Relaxed structures from a DFT study of the reaction Si-C + HF → Si-F + H-C of one molecule with one Si-C bond in amorphous silicon oxycarbide with 9% C and no H (modelled as Si42C10O64)

They can include metastable forms, forms that only their symmetry keeps from distorting, and reference structures, such as a clean host or a free molecule. Many lattices were held, and may come from another functional. Learned potentials proposed many of the starting structures, and made any amorphous part.

A cell of the film with the gas or its products, at a minimum along the reaction's path (10 C, 1 F, 1 H, 64 O and 42 Si atoms), relaxed in r2SCAN+rVV10:
118
Lattice="11.4653 -0.0098 0.0348 -0.0104 11.7536 -0.1837 0.0364 -0.1831 11.8966" pbc="T T T"
Si 0.83 6.242 -0.019
O 1.041 7.85 0.016
Si 11.235 8.852 -0.045
Si 8.096 8.579 0.172
O 3.314 0.583 0.336
Si 5.275 9.449 0.302
Si 2.512 3.932 0.377
O 0.16 10.3 0.48
Si 5.536 3.926 0.646
O 9.219 5.402 0.577
O 1.094 3.315 0.879
Si 8.679 3.934 1.003
C 9.758 8.235 1.007
O 3.881 9.213 1.147
C 6.877 9.478 1.265
C 3.861 3.909 1.64
Si 9.95 6.447 1.587
C 7.839 1.125 1.719
C 0.235 5.861 1.717
C 6.992 4.053 1.829
Si 3.098 0.183 1.903
Si 0.13 3.939 2.048
O 4.084 6.761 1.983
Si 0.333 10.859 1.97
O 11.138 0.563 2.093
Si 7.454 11.143 2.06
C 9.903 3.215 2.17
O 1.917 10.948 2.204
O 9.04 10.784 2.256
O 4.514 11.394 2.252
Si 9.762 1.347 2.418
O 6.759 6.836 2.529
Si 3.713 8.271 2.46
Si 9.599 9.285 2.572
O 2.804 1.532 2.694
Si 6.926 2.448 2.785
Si 3.857 5.38 2.798
Si 6.829 8.43 2.782
O 2.116 8.094 2.908
O 11.104 9.754 3.05
Si 3.871 2.667 3.078
O 9.315 6.186 3.076
O 5.393 2.098 3.232
Si 6.699 5.346 3.176
Si 1.195 6.703 3.169
O 0.796 3.537 3.496
O 8.348 8.697 3.474
O 6.688 11.264 3.533
O 5.183 4.996 3.638
C 5.2 8.933 3.589
Si 5.128 10.766 3.607
Si 9.398 3.119 3.992
C 2.452 5.66 4.021
O 9.851 1.535 4.095
O 7.773 2.879 4.123
O 11.471 6.755 4.354
O 3.223 3.143 4.519
Si 10.046 5.992 4.527
Si 1.851 4.034 4.621
O 7.386 5.411 4.65
O 9.99 4.369 4.847
O 4.139 11.207 4.819
O 4.561 6.953 5.172
Si 5.452 8.258 5.287
Si 3.049 6.581 5.506
O 9.298 6.719 5.749
O 6.919 7.768 5.756
Si 7.718 6.367 5.907
O 2.125 7.886 5.923
O 1.106 4.08 6.08
Si 4.107 10.632 6.34
O 4.941 9.249 6.436
O 3.351 5.744 6.876
O 2.645 10.279 6.938
O 4.995 -0.06 7.318
O 7.47 5.58 7.281
Si 1.957 8.833 7.264
Si 0.866 4.436 7.652
O 0.438 9.15 7.734
O 1.225 5.982 8.083
O 10.804 4.524 8.239
Si 2.798 6.344 8.285
O 2.808 7.968 8.406
O 1.879 3.472 8.494
O 10.266 7.28 8.556
O 9.455 10.025 8.648
Si 5.763 0.033 8.707
O 6.596 1.412 8.733
Si 10.637 8.853 8.763
O 6.841 10.614 8.837
O 4.545 3.049 8.887
Si 7.434 5.326 8.873
Si 10.4 5.792 9.249
O 6.982 3.85 9.299
Si 3.197 3.751 9.405
O 3.432 5.391 9.422
O 6.34 6.374 9.456
Si 5.969 2.65 9.576
O 8.859 5.489 9.602
Si 8.238 10.504 9.671
O 4.524 0.184 9.765
O 11.052 8.944 10.302
O 11.329 5.765 10.622
H 10.11 0.803 10.651
O 8.229 9.28 10.718
O 8.332 0.178 10.762
F 11.036 0.906 10.772
O 3.003 3.078 10.872
Si 6.06 6.576 11.036
O 5.215 7.965 11.193
Si 4.726 0.445 11.354
C 5.875 2.036 11.416
O 5.421 10.753 11.546
O 8.592 2.741 11.598
O 5.525 5.13 11.617
O 7.475 6.956 11.731
Si 7.68 1.381 11.778
O 2.275 5.296 11.793

A cell of the film with the gas or its products, at a minimum along the reaction's path (10 C, 1 F, 1 H, 64 O and 42 Si atoms), relaxed in r2SCAN+rVV10:
118
Lattice="11.4653 -0.0098 0.0348 -0.0104 11.7536 -0.1837 0.0364 -0.1831 11.8966" pbc="T T T"
Si 11.226 8.86 -0.062
Si 0.837 6.269 -0.022
O 1.044 7.882 0.023
Si 8.091 8.599 0.148
O 3.315 0.61 0.321
Si 5.272 9.467 0.29
Si 2.517 3.958 0.37
O 0.148 10.342 0.445
Si 5.539 3.941 0.634
O 9.221 5.424 0.566
O 1.095 3.34 0.866
Si 8.678 3.955 0.988
C 9.758 8.255 0.989
O 3.88 9.23 1.139
C 6.879 9.5 1.249
C 3.862 3.929 1.635
Si 9.952 6.466 1.577
C 7.845 1.152 1.711
C 0.238 5.885 1.711
C 6.993 4.076 1.821
Si 3.106 0.207 1.887
Si 0.133 3.963 2.038
O 4.085 6.781 1.976
Si 0.33 10.886 1.963
Si 7.457 11.168 2.041
O 11.132 0.585 2.057
C 9.906 3.242 2.158
O 9.045 10.801 2.236
O 1.914 10.971 2.169
O 4.516 11.412 2.239
Si 9.755 1.377 2.398
O 6.76 6.857 2.521
Si 3.717 8.29 2.454
Si 9.593 9.302 2.553
O 2.807 1.549 2.688
Si 6.931 2.469 2.776
Si 3.86 5.399 2.792
Si 6.829 8.452 2.766
O 2.119 8.117 2.902
O 11.109 9.767 3.017
Si 3.874 2.686 3.071
O 9.319 6.214 3.067
O 5.397 2.118 3.224
Si 6.7 5.367 3.168
Si 1.198 6.725 3.164
O 0.801 3.558 3.485
O 8.35 8.717 3.459
O 6.694 11.283 3.517
O 5.185 5.017 3.633
C 5.204 8.956 3.577
Si 5.133 10.788 3.595
Si 9.404 3.141 3.981
C 2.455 5.681 4.015
O 9.863 1.556 4.075
O 7.78 2.899 4.115
O 0.008 6.79 4.311
O 3.224 3.163 4.511
Si 10.048 6.016 4.518
Si 1.853 4.055 4.613
O 7.391 5.432 4.64
O 9.996 4.392 4.835
O 4.143 11.229 4.806
O 4.562 6.98 5.158
Si 5.457 8.282 5.276
Si 3.052 6.604 5.499
O 9.301 6.742 5.741
O 6.922 7.789 5.746
Si 7.72 6.389 5.899
O 2.127 7.908 5.914
O 1.107 4.103 6.071
Si 4.111 10.657 6.329
O 4.944 9.274 6.424
O 3.36 5.77 6.869
O 2.648 10.302 6.924
O 4.994 -0.032 7.306
O 7.474 5.602 7.273
Si 1.959 8.858 7.253
Si 0.871 4.461 7.645
O 0.44 9.177 7.722
O 1.231 6.008 8.072
O 10.81 4.551 8.237
Si 2.803 6.371 8.277
O 2.809 7.995 8.398
O 1.885 3.499 8.485
O 10.274 7.308 8.553
O 9.451 10.043 8.634
Si 5.774 0.051 8.692
O 6.599 1.436 8.72
Si 10.635 8.886 8.748
O 6.846 10.623 8.799
O 4.551 3.076 8.881
Si 7.438 5.347 8.866
Si 10.404 5.82 9.243
O 6.988 3.872 9.292
Si 3.203 3.777 9.397
O 3.434 5.418 9.416
O 6.342 6.394 9.448
Si 5.976 2.67 9.569
O 8.863 5.518 9.595
Si 8.235 10.533 9.661
O 4.536 0.206 9.753
O 11.07 8.978 10.289
O 11.335 5.803 10.618
O 8.237 9.28 10.687
O 8.232 0.16 10.78
F 11.19 0.302 10.765
O 3.002 3.106 10.863
Si 6.057 6.592 11.027
O 5.211 7.981 11.184
H 11.444 11.39 11.199
Si 4.735 0.47 11.341
C 5.88 2.062 11.411
O 5.406 10.769 11.536
O 8.594 2.765 11.587
O 5.521 5.148 11.609
O 7.47 6.971 11.728
Si 7.696 1.395 11.757
O 2.282 5.324 11.79

A cell of the film with the gas or its products, at a minimum along the reaction's path (10 C, 1 F, 1 H, 64 O and 42 Si atoms), relaxed in r2SCAN+rVV10:
118
Lattice="11.4653 -0.0098 0.0348 -0.0104 11.7536 -0.1837 0.0364 -0.1831 11.8966" pbc="T T T"
Si 0.858 6.303 -0.077
O 1.056 7.909 -0.108
Si 11.28 8.958 -0.057
Si 8.119 8.59 0.095
Si 5.319 9.441 0.227
O 3.316 0.485 0.305
Si 2.531 3.978 0.322
Si 5.539 3.91 0.589
O 9.229 5.37 0.557
O 0.289 10.32 0.636
O 1.095 3.384 0.816
F 10.188 0.872 0.918
C 9.785 8.281 0.94
Si 8.702 3.878 0.958
O 3.939 9.196 1.078
C 6.904 9.453 1.207
Si 9.949 6.475 1.524
C 7.422 1.058 1.56
C 3.858 3.9 1.605
H 8.496 1.19 1.701
C 0.258 5.948 1.657
C 7.003 4.009 1.803
Si 3.218 0.082 1.888
O 4.093 6.759 1.932
Si 0.166 4.077 1.979
Si 7.451 11.1 2.018
C 10.014 3.236 2.111
Si 0.616 10.689 2.169
O 9.072 10.845 2.211
O 4.694 11.41 2.176
O 2.228 10.679 2.289
Si 10.557 1.44 2.395
Si 3.741 8.277 2.402
O 6.796 6.809 2.484
Si 9.619 9.337 2.519
O 0.355 0.496 2.614
O 2.855 1.44 2.644
Si 6.847 2.399 2.743
Si 6.859 8.406 2.718
Si 3.867 5.383 2.755
O 2.135 8.097 2.854
O 9.339 6.197 3.021
Si 3.83 2.644 3.051
Si 6.708 5.32 3.126
Si 1.206 6.725 3.136
O 11.136 9.656 3.105
O 5.349 2.146 3.318
O 0.815 3.604 3.415
O 8.373 8.704 3.401
C 5.229 8.91 3.528
O 6.773 11.191 3.546
O 5.189 5.013 3.601
Si 5.201 10.741 3.565
Si 9.432 3.068 3.882
O 10.081 1.558 3.994
O 7.843 2.704 4.011
C 2.468 5.678 3.977
O 0.02 6.721 4.29
O 3.161 3.124 4.477
Si 10.051 5.959 4.472
Si 1.838 4.072 4.581
O 7.41 5.341 4.596
O 4.158 11.19 4.726
O 9.968 4.332 4.766
O 4.556 6.965 5.154
Si 5.474 8.251 5.231
Si 3.042 6.596 5.467
O 9.307 6.673 5.706
O 6.934 7.724 5.679
Si 7.725 6.321 5.847
O 2.099 7.889 5.88
O 1.07 4.135 6.025
Si 4.108 10.63 6.252
O 4.975 9.267 6.367
O 3.329 5.75 6.835
O 2.641 10.28 6.841
O 4.95 -0.034 7.236
O 7.465 5.553 7.227
Si 1.947 8.851 7.215
Si 0.841 4.499 7.599
O 0.444 9.183 7.728
O 1.213 6.039 8.041
O 10.783 4.597 8.187
Si 2.792 6.378 8.24
O 1.835 3.519 8.443
O 2.822 8.001 8.35
Si 5.725 0.023 8.624
O 9.437 10.07 8.597
O 6.534 1.416 8.65
O 10.283 7.366 8.672
O 6.803 10.596 8.714
O 4.496 3.085 8.776
Si 7.431 5.307 8.819
Si 10.649 8.95 8.789
O 6.962 3.835 9.236
Si 10.392 5.83 9.244
Si 3.167 3.786 9.338
O 3.412 5.422 9.38
O 6.343 6.356 9.406
Si 5.906 2.66 9.48
O 8.85 5.489 9.556
Si 8.182 10.517 9.595
O 4.483 0.154 9.689
O 11.083 9.205 10.319
O 11.336 5.753 10.603
O 8.197 9.264 10.621
O 8.169 0.157 10.684
O 2.979 3.117 10.807
Si 6.094 6.567 10.988
O 5.253 7.955 11.126
Si 4.699 0.411 11.277
C 5.785 2.063 11.297
O 5.439 10.733 11.447
Si 7.541 1.36 11.646
O 8.53 2.681 11.584
O 5.549 5.131 11.588
O 7.515 6.948 11.676
O 2.305 5.351 11.764

A cell of the film after the reaction (10 C, 1 F, 1 H, 64 O and 42 Si atoms), relaxed in r2SCAN+rVV10:
118
Lattice="11.4653 -0.0098 0.0348 -0.0104 11.7536 -0.1837 0.0364 -0.1831 11.8966" pbc="T T T"
Si 0.86 6.298 -0.071
O 1.057 7.906 -0.088
Si 11.268 8.939 -0.072
Si 8.118 8.596 0.104
Si 5.32 9.449 0.238
O 3.332 0.531 0.313
Si 2.536 3.969 0.327
Si 5.548 3.904 0.587
O 9.227 5.375 0.559
O 0.247 10.333 0.575
O 1.099 3.375 0.819
C 9.782 8.283 0.949
F 9.846 0.859 0.958
Si 8.699 3.886 0.971
O 3.939 9.196 1.088
C 6.912 9.467 1.221
H 6.086 0.843 1.446
C 7.171 1.003 1.532
Si 9.95 6.473 1.53
C 3.866 3.891 1.609
C 0.257 5.937 1.661
C 7.007 4.007 1.813
Si 3.195 0.106 1.888
O 4.095 6.753 1.927
Si 0.169 4.059 1.985
C 10.003 3.238 2.116
Si 0.574 10.73 2.099
Si 7.478 11.108 2.054
O 2.177 10.714 2.244
O 4.648 11.391 2.2
O 9.078 10.863 2.279
O 0.284 0.546 2.442
Si 10.42 1.424 2.355
Si 3.744 8.269 2.404
O 6.8 6.809 2.487
Si 9.624 9.34 2.53
O 2.856 1.451 2.675
Si 6.862 8.407 2.725
Si 6.871 2.408 2.772
Si 3.869 5.379 2.754
O 2.14 8.099 2.855
O 9.34 6.189 3.026
Si 3.844 2.65 3.075
Si 6.711 5.323 3.133
Si 1.211 6.726 3.135
O 11.148 9.687 3.075
O 5.366 2.167 3.361
O 0.815 3.602 3.424
O 8.38 8.699 3.407
C 5.228 8.898 3.536
O 5.191 5.018 3.603
Si 5.183 10.728 3.577
O 6.752 11.192 3.562
Si 9.449 3.07 3.895
O 10.05 1.535 3.98
O 7.856 2.722 4.037
C 2.471 5.679 3.978
O 0.023 6.733 4.287
O 3.167 3.135 4.496
Si 10.059 5.961 4.476
Si 1.839 4.075 4.587
O 7.411 5.349 4.604
O 4.135 11.17 4.735
O 9.983 4.334 4.777
O 4.571 6.948 5.175
Si 5.475 8.244 5.24
Si 3.049 6.593 5.47
O 9.315 6.68 5.705
O 6.943 7.737 5.683
Si 7.733 6.333 5.851
O 2.111 7.891 5.877
O 1.068 4.135 6.03
Si 4.101 10.62 6.263
O 4.964 9.255 6.376
O 3.317 5.744 6.839
O 2.637 10.278 6.863
O 4.957 -0.042 7.228
O 7.478 5.572 7.235
Si 1.942 8.845 7.215
Si 0.84 4.49 7.604
O 0.431 9.169 7.707
O 1.204 6.032 8.048
O 10.782 4.578 8.197
Si 2.783 6.373 8.244
O 1.839 3.514 8.446
O 2.81 7.995 8.356
Si 5.73 0.027 8.617
O 6.538 1.419 8.633
O 10.267 7.342 8.634
O 9.43 10.053 8.589
O 6.803 10.598 8.719
O 4.502 3.09 8.771
Si 7.438 5.315 8.825
Si 10.635 8.924 8.764
O 6.971 3.838 9.218
Si 10.393 5.822 9.242
Si 3.173 3.784 9.339
O 3.408 5.422 9.384
O 6.348 6.36 9.415
Si 5.918 2.664 9.469
O 8.854 5.484 9.572
Si 8.185 10.513 9.594
O 4.482 0.162 9.676
O 11.074 9.145 10.295
O 11.339 5.766 10.602
O 8.197 9.267 10.628
O 8.188 0.157 10.674
O 2.987 3.114 10.809
Si 6.098 6.57 10.998
O 5.258 7.958 11.14
Si 4.703 0.427 11.26
C 5.809 2.071 11.277
O 5.417 10.735 11.442
O 8.546 2.684 11.6
O 5.558 5.132 11.597
Si 7.582 1.351 11.659
O 7.518 6.953 11.685
O 2.306 5.344 11.77

A cell of the film with the gas or its products, at a minimum along the reaction's path (10 C, 1 F, 1 H, 64 O and 42 Si atoms), relaxed in r2SCAN+rVV10:
118
Lattice="12.1767 0.158 0.2167 0.1586 11.6059 -0.4266 0.2166 -0.4225 12.1184" pbc="T T T"
Si 0.846 10.458 -0.307
Si 2.407 4.053 0.1
O 7.212 9.527 0.143
Si 4.505 6.021 0.245
C 3.748 2.796 0.531
C 4.934 7.843 0.493
Si 3.14 8.594 0.617
Si 11.969 4.836 0.809
Si 5.476 3.299 0.896
O 3.512 0.145 0.994
O 6.48 1.986 1.01
O 10.781 5.901 0.984
C 11.421 3.056 1.104
C 1.725 7.445 1.087
Si 9.482 2.888 1.176
O 0.571 10.089 1.243
C 8.369 4.502 1.362
Si 7.753 9.886 1.596
C 1.324 4.531 1.652
O 7.625 11.456 1.655
Si 3.18 1.538 1.76
O 3.84 5.748 1.794
O 3.192 9.637 1.859
Si 9.581 5.67 1.992
Si 0.608 8.646 1.966
O 9.3 9.668 1.987
O 1.617 1.741 2.165
O 11.331 8.131 2.216
Si 7.301 1.396 2.304
Si 2.26 6.049 2.251
Si 5.777 7.75 2.268
Si 0.557 2.966 2.374
O 5.744 3.879 2.421
O 8.972 7.09 2.388
O 8.812 2.042 2.453
O 6.938 8.858 2.53
O 6.432 6.308 2.551
Si 7.038 4.804 2.696
Si 9.857 8.389 2.768
O 5.284 10.853 2.952
O 3.974 1.572 3.176
Si 4.106 9.751 3.168
H 9.956 1.19 3.303
O 10.236 4.925 3.29
O 4.679 8.239 3.386
O 0.998 8.852 3.527
F 10.765 0.834 3.659
O 6.526 1.508 3.734
O 2.06 6.523 3.828
O 0.12 3.011 3.94
Si 5.117 0.762 3.991
O 7.754 4.559 4.144
O 3.207 10.329 4.348
O 9.823 8.45 4.376
Si 9.318 4.628 4.61
Si 1.179 7.685 4.635
O 9.87 3.236 5.23
O 11.939 7.149 5.242
Si 11.464 2.977 5.542
O 9.563 5.944 5.515
Si 10.346 7.377 5.472
Si 3.525 11.411 5.513
O 4.751 0.58 5.572
O 2.207 0.921 5.939
O 1.759 8.434 5.97
O 11.814 1.6 6.334
O 11.814 4.148 6.623
O 3.398 10.462 6.835
Si 0.927 0.887 6.938
O 9.996 8.032 6.887
O 0.862 10.908 6.91
Si 1.954 9.678 7.024
Si 11.178 4.54 8.069
O 1.38 1.834 8.183
O 9.624 4.028 8.219
O 11.33 6.145 8.184
Si 10.374 7.434 8.328
O 1.898 9.064 8.511
O 2.393 4.358 8.776
O 11.075 8.702 9.04
O 7.084 3.355 9.1
O 4.996 4.933 9.137
O 9.067 6.902 9.133
Si 1.365 3.126 9.196
O 3.4 6.981 9.19
Si 8.697 3.274 9.32
O 12.024 3.852 9.258
O 9.174 1.721 9.428
Si 3.47 5.357 9.513
Si 2.356 8.14 9.739
O 4.69 2.474 9.935
Si 5.74 3.734 9.949
O 9.917 10.947 10.054
O 6.918 7.862 10.196
O 1.186 7.182 10.37
Si 10.609 9.506 10.359
Si 8.456 7.418 10.534
O 3.647 0.157 10.556
Si 9.927 0.942 10.63
O 11.508 1.315 10.638
O 8.899 3.984 10.763
Si 3.591 1.74 10.898
C 1.847 2.476 10.888
O 5.342 9.831 10.973
O 9.534 8.522 11.067
C 2.704 9.219 11.25
O 11.924 9.726 11.234
Si 3.937 10.581 11.233
O 0.552 4.952 11.334
C 3.22 5.215 11.339
Si 6.153 8.528 11.468
Si 0.407 1.478 11.609
Si 1.615 6.173 11.574
O 8.275 6.289 11.688
C 6.096 4.276 11.763
Si 7.943 4.702 11.88
O 9.318 1.492 12.036
O 1.005 0.034 12.077

A cell of the film after the reaction (10 C, 1 F, 1 H, 64 O and 42 Si atoms), relaxed in r2SCAN+rVV10:
118
Lattice="12.1767 0.158 0.2167 0.1586 11.6059 -0.4266 0.2166 -0.4225 12.1184" pbc="T T T"
Si 0.756 10.493 -0.271
O 0.662 0.512 0.05
Si 2.313 3.981 0.141
O 7.207 9.276 0.17
Si 4.424 5.962 0.289
C 3.704 2.769 0.557
C 11.136 3.089 0.622
C 4.854 7.775 0.553
Si 3.072 8.558 0.667
Si 11.864 4.766 0.794
Si 9.277 2.87 0.893
Si 5.44 3.272 0.91
O 10.725 5.907 0.919
O 6.411 1.944 0.99
O 3.458 0.119 1.078
C 1.656 7.409 1.123
C 8.284 4.501 1.313
O 0.485 10.066 1.267
O 7.536 11.365 1.436
H 11.382 2.611 1.574
Si 7.706 9.802 1.592
C 1.192 4.428 1.718
Si 3.28 1.528 1.848
O 3.743 5.661 1.831
Si 9.538 5.634 1.932
O 3.131 9.597 1.911
Si 0.547 8.621 1.994
O 9.242 9.638 2.047
Si 7.339 1.305 2.199
O 8.809 1.99 2.216
O 11.278 8.094 2.245
Si 2.169 6 2.276
Si 5.732 7.691 2.334
O 5.731 3.833 2.44
O 8.929 7.037 2.407
O 1.817 1.78 2.491
O 6.385 6.252 2.649
O 6.894 8.806 2.572
Si 7.033 4.748 2.714
Si 9.803 8.341 2.798
Si 0.867 3.004 2.927
O 5.289 10.773 2.942
O 4.191 1.564 3.187
F 11.647 2.316 3.154
O 10.277 4.871 3.181
Si 4.077 9.718 3.197
O 4.628 8.199 3.437
O 0.959 8.835 3.55
O 6.696 1.342 3.707
O 2.026 6.497 3.847
Si 5.259 0.668 3.999
O 7.848 4.44 4.107
O 9.803 8.417 4.404
O 3.21 10.354 4.373
O 0.735 3.45 4.48
Si 9.428 4.568 4.54
Si 1.174 7.672 4.66
O 10.164 3.295 5.213
O 11.946 7.132 5.285
O 9.599 5.897 5.442
Si 10.349 7.335 5.478
O 4.896 0.476 5.583
Si 3.64 11.378 5.559
Si 11.714 3.156 5.734
O 1.786 8.423 5.979
O 2.393 0.955 6.053
O 11.983 1.66 6.316
O 11.862 4.223 6.918
O 9.994 7.952 6.901
O 3.486 10.395 6.857
O 0.961 10.927 6.899
Si 1.049 0.909 6.964
Si 2.011 9.661 7.036
O 1.39 1.877 8.216
O 9.547 4.083 8.283
Si 11.112 4.557 8.298
O 11.283 6.149 8.444
Si 10.323 7.435 8.378
O 1.899 9.058 8.529
O 2.279 4.412 8.816
O 11.06 8.705 9.038
O 6.987 3.334 9.086
O 8.947 6.977 9.1
Si 1.318 3.142 9.248
O 4.903 4.902 9.152
O 9.118 1.703 9.262
Si 8.598 3.245 9.299
O 3.364 6.986 9.278
O 11.929 3.777 9.453
Si 3.397 5.355 9.564
Si 2.303 8.146 9.789
O 4.623 2.432 9.947
O 9.771 10.869 9.912
Si 5.654 3.705 9.958
O 6.796 7.83 10.19
Si 10.546 9.505 10.335
O 11.448 1.086 10.446
O 1.132 7.181 10.416
Si 9.828 0.857 10.452
Si 8.36 7.448 10.527
O 3.62 0.108 10.624
O 8.787 3.906 10.77
Si 3.541 1.698 10.928
C 1.8 2.417 10.889
O 9.492 8.509 11.054
O 5.308 9.799 11.123
O 11.836 9.799 11.235
C 2.631 9.223 11.307
Si 3.896 10.553 11.322
Si 0.276 1.432 11.422
O 0.555 4.904 11.382
C 3.148 5.166 11.386
Si 6.074 8.437 11.516
Si 1.566 6.155 11.608
O 8.22 6.265 11.63
O 9.114 1.399 11.808
C 6.016 4.252 11.769
Si 7.847 4.702 11.855

A cell of the film with the gas or its products, at a minimum along the reaction's path (10 C, 1 F, 1 H, 64 O and 42 Si atoms), relaxed in r2SCAN+rVV10:
118
Lattice="11.4653 -0.0098 0.0348 -0.0104 11.7536 -0.1837 0.0364 -0.1831 11.8966" pbc="T T T"
Si 0.895 6.286 -0.086
O 1.097 7.898 -0.007
Si 8.14 8.584 0.077
O 3.392 0.638 0.239
Si 5.32 9.46 0.223
Si 2.566 3.961 0.302
O 0.111 10.365 0.314
O 9.283 5.42 0.497
Si 5.591 3.939 0.567
O 1.14 3.343 0.793
Si 8.733 3.956 0.924
C 9.8 8.241 0.908
O 3.933 9.217 1.081
C 6.929 9.495 1.176
Si 10.007 6.467 1.507
C 7.897 1.153 1.645
C 3.91 3.924 1.568
C 0.298 5.886 1.648
Si 3.151 0.206 1.793
C 7.046 4.077 1.751
Si 0.353 10.904 1.806
O 4.103 6.778 1.925
O 11.173 0.613 1.972
Si 0.184 3.963 1.974
O 1.945 10.96 1.978
Si 7.506 11.166 1.969
C 9.954 3.248 2.1
O 9.092 10.802 2.163
O 4.545 11.4 2.179
Si 9.798 1.382 2.34
Si 3.781 8.294 2.407
O 6.804 6.857 2.452
Si 9.644 9.299 2.457
O 2.846 1.536 2.613
Si 6.979 2.469 2.706
Si 3.909 5.387 2.734
Si 6.884 8.452 2.697
O 2.171 8.142 2.903
O 11.167 9.763 2.878
Si 3.917 2.67 2.997
O 9.378 6.213 3
O 5.444 2.111 3.143
Si 6.755 5.367 3.1
Si 1.255 6.708 3.11
O 0.858 3.561 3.417
O 8.408 8.715 3.379
O 6.74 11.284 3.44
C 5.259 8.955 3.516
Si 5.179 10.792 3.536
O 5.241 5.011 3.564
Si 9.45 3.144 3.919
O 9.905 1.559 4.015
O 7.824 2.903 4.046
C 2.515 5.674 3.966
H 1.524 9.492 4.053
O 0.067 6.791 4.254
O 3.278 3.149 4.44
Si 10.104 6.015 4.452
Si 1.909 4.044 4.552
O 7.448 5.436 4.571
F 1.551 10.213 4.662
O 10.05 4.393 4.773
O 4.223 11.237 4.765
O 4.644 6.965 5.103
Si 5.524 8.28 5.213
Si 3.135 6.592 5.452
O 9.361 6.742 5.674
O 6.995 7.796 5.673
Si 7.78 6.391 5.831
O 2.232 7.903 5.879
O 1.164 4.082 6.009
Si 4.2 10.664 6.288
O 5.024 9.272 6.36
O 3.437 5.75 6.816
O 2.792 10.308 6.999
O 5.121 -0.022 7.224
O 7.531 5.605 7.205
Si 2.055 8.87 7.21
Si 0.933 4.443 7.582
O 0.523 9.177 7.647
O 1.296 5.989 8
O 10.875 4.533 8.184
Si 2.865 6.357 8.219
O 1.95 3.479 8.42
O 10.337 7.29 8.423
O 2.872 7.973 8.36
Si 5.871 0.062 8.622
O 9.545 10.047 8.581
O 6.695 1.447 8.665
Si 10.713 8.861 8.655
O 6.936 10.632 8.739
O 4.621 3.067 8.821
Si 7.5 5.359 8.8
O 7.055 3.884 9.236
Si 10.47 5.825 9.164
Si 3.268 3.765 9.332
O 3.493 5.402 9.358
O 6.392 6.396 9.377
Si 6.051 2.675 9.507
O 8.926 5.537 9.524
Si 8.318 10.523 9.601
O 4.624 0.21 9.674
O 11.139 8.885 10.192
O 11.398 5.826 10.545
O 8.294 9.265 10.615
O 8.349 0.157 10.723
O 3.056 3.1 10.8
Si 6.098 6.587 10.956
O 5.253 7.975 11.116
Si 4.809 0.471 11.264
C 5.952 2.059 11.343
O 8.669 2.759 11.524
O 5.562 5.143 11.539
O 5.457 10.761 11.468
Si 7.766 1.391 11.693
O 2.333 5.327 11.721
O 7.51 6.959 11.661
Si 11.305 8.683 11.753

A cell of the film with the gas or its products, at a minimum along the reaction's path (10 C, 1 F, 1 H, 64 O and 42 Si atoms), relaxed in r2SCAN+rVV10:
118
Lattice="11.4653 -0.0098 0.0348 -0.0104 11.7536 -0.1837 0.0364 -0.1831 11.8966" pbc="T T T"
Si 0.912 6.217 -0.082
Si 11.317 8.835 -0.098
O 1.118 7.824 -0.045
Si 8.173 8.541 0.097
Si 5.353 9.414 0.231
O 3.396 0.554 0.259
Si 2.595 3.906 0.313
O 9.3 5.369 0.508
O 0.233 10.274 0.45
Si 5.615 3.888 0.578
O 1.17 3.286 0.806
Si 8.752 3.905 0.93
C 9.833 8.202 0.937
O 3.961 9.178 1.079
C 6.958 9.445 1.193
Si 10.027 6.418 1.518
C 3.941 3.878 1.576
C 7.921 1.094 1.651
C 0.313 5.83 1.652
Si 3.181 0.15 1.828
C 7.071 4.02 1.767
O 4.162 6.729 1.92
O 11.195 0.536 1.984
Si 0.212 3.912 1.98
Si 0.416 10.838 1.953
Si 7.532 11.108 1.99
C 9.98 3.185 2.099
O 2.009 10.91 2.117
O 9.117 10.754 2.202
O 4.601 11.367 2.176
Si 9.822 1.318 2.31
Si 3.792 8.24 2.394
O 6.836 6.804 2.466
Si 9.674 9.25 2.504
O 2.887 1.504 2.611
Si 7.008 2.412 2.717
Si 3.934 5.347 2.735
Si 6.906 8.399 2.711
O 2.196 8.061 2.843
Si 3.952 2.631 3.01
O 9.394 6.152 3.008
O 11.174 9.703 2.99
Si 6.774 5.315 3.111
Si 1.273 6.674 3.104
O 5.477 2.068 3.171
O 0.87 3.497 3.429
O 8.422 8.662 3.405
C 5.279 8.905 3.517
Si 5.205 10.738 3.535
O 6.768 11.234 3.463
O 5.26 4.964 3.576
Si 9.488 3.103 3.913
O 9.97 1.509 4.022
C 2.525 5.623 3.956
O 7.876 2.817 4.053
O 0.083 6.738 4.253
O 3.303 3.108 4.449
H 11.281 0.752 4.513
Si 10.124 5.969 4.459
F 0.614 0.229 4.567
Si 1.929 3.994 4.554
O 7.469 5.363 4.582
O 4.22 11.18 4.746
O 10.076 4.342 4.778
O 4.627 6.931 5.091
Si 5.526 8.229 5.214
Si 3.12 6.552 5.439
O 9.371 6.686 5.683
O 6.988 7.723 5.684
Si 7.791 6.328 5.839
O 2.195 7.854 5.859
O 1.183 4.041 6.012
Si 4.183 10.607 6.266
O 5.019 9.223 6.362
O 3.434 5.716 6.808
O 2.727 10.249 6.875
O 5.073 -0.086 7.245
O 7.55 5.542 7.215
Si 2.033 8.808 7.196
Si 0.949 4.406 7.584
O 0.519 9.125 7.678
O 1.307 5.952 8.011
O 10.887 4.494 8.175
Si 2.878 6.318 8.216
O 2.886 7.94 8.338
O 1.96 3.442 8.429
O 10.354 7.256 8.508
Si 5.848 -0.002 8.632
O 9.536 9.999 8.589
O 6.677 1.381 8.662
Si 10.719 8.832 8.71
O 6.922 10.574 8.749
O 4.628 3.022 8.825
Si 7.516 5.291 8.809
O 7.067 3.816 9.235
Si 10.484 5.763 9.187
Si 3.28 3.725 9.339
O 3.509 5.364 9.355
O 6.422 6.339 9.391
Si 6.053 2.615 9.511
O 8.942 5.457 9.535
Si 8.309 10.472 9.608
O 4.611 0.155 9.694
O 11.143 8.94 10.248
O 11.415 5.729 10.559
O 8.299 9.22 10.63
O 8.35 0.11 10.721
O 3.076 3.051 10.805
Si 6.137 6.539 10.97
O 5.292 7.927 11.125
Si 4.813 0.411 11.283
C 5.96 2.005 11.352
O 8.679 2.706 11.533
O 5.602 5.092 11.55
O 5.495 10.714 11.472
Si 7.772 1.339 11.697
O 2.358 5.27 11.734
O 7.548 6.914 11.675
